Relaxed surfaces of Y2CrO6 (P21/m)

Miller indices refer to the conventional cell with roughly a = 5.5 Å, b = 5.7 Å, c = 7.8 Å, beta = 99.9°. A slab's termination, or an adsorbate's site, needn't be the most stable one. Unless it was free, the lattice is the bulk crystal's, which may come from another functional.

A (001) slab with H added as an adsorbate (2 Cr, 1 H, 12 O and 4 Y atoms, net moment 1 μB), relaxed in r2SCAN with the first 5 atoms held:
19
Lattice="5.4922 0 0 0 5.65 0 0 0 25.2124" pbc="T T F"
O 0.965 4.24 6.525
Cr 1.174 4.236 8.072
O 2.774 4.234 8.447
O 0.385 2.931 8.802
O 0.389 5.541 8.807
Y 4.302 4.241 10.216
Y 1.224 1.402 10.333
O 2.798 0.004 11.135
O 2.799 2.819 11.087
O 5.49 2.818 11.576
O 0.008 5.643 11.603
Y 1.582 4.209 12.373
Y 3.963 1.425 12.463
O 2.397 2.639 13.797
O 2.436 0.032 13.955
O 5.383 1.496 14.442
Cr 1.73 1.349 14.756
H 4.892 1.427 15.272
O 2.09 1.597 16.263

A (001) slab with H added as an adsorbate (2 Cr, 1 H, 12 O and 4 Y atoms, net moment 1 μB), relaxed in r2SCAN with the first 5 atoms held:
19
Lattice="5.4922 0 0 0 5.65 0 0 0 25.2124" pbc="T T F"
O 0.965 4.24 6.525
Cr 1.174 4.236 8.072
O 2.774 4.234 8.447
O 0.385 2.931 8.802
O 0.389 5.541 8.807
Y 4.297 4.239 10.217
Y 1.229 1.405 10.333
O 2.795 0.002 11.148
O 2.8 2.817 11.116
O 0.001 2.824 11.567
O 0.002 5.643 11.584
Y 1.571 4.22 12.372
Y 3.984 1.422 12.489
O 2.405 0.097 13.923
O 2.41 2.696 13.875
O 5.475 1.527 14.312
Cr 1.587 1.394 14.633
O 1.922 1.488 16.354
H 2.655 2.077 16.579

A (001) slab (2 Cr, 12 O and 4 Y atoms), relaxed in r2SCAN with the first 5 atoms held:
18
Lattice="5.4922 0 0 0 5.65 0 0 0 25.2124" pbc="T T F"
O 0.965 4.24 6.525
Cr 1.174 4.236 8.072
O 2.774 4.234 8.447
O 0.385 2.931 8.802
O 0.389 5.541 8.807
Y 4.295 4.237 10.218
Y 1.233 1.413 10.336
O 2.798 0.005 11.143
O 2.798 2.822 11.14
O 0.002 2.83 11.569
O 0.001 5.646 11.571
Y 1.565 4.239 12.376
Y 3.996 1.415 12.493
O 2.404 0.104 13.911
O 2.408 2.716 13.901
O 0.022 1.419 14.264
Cr 1.62 1.414 14.638
O 1.827 1.419 16.185
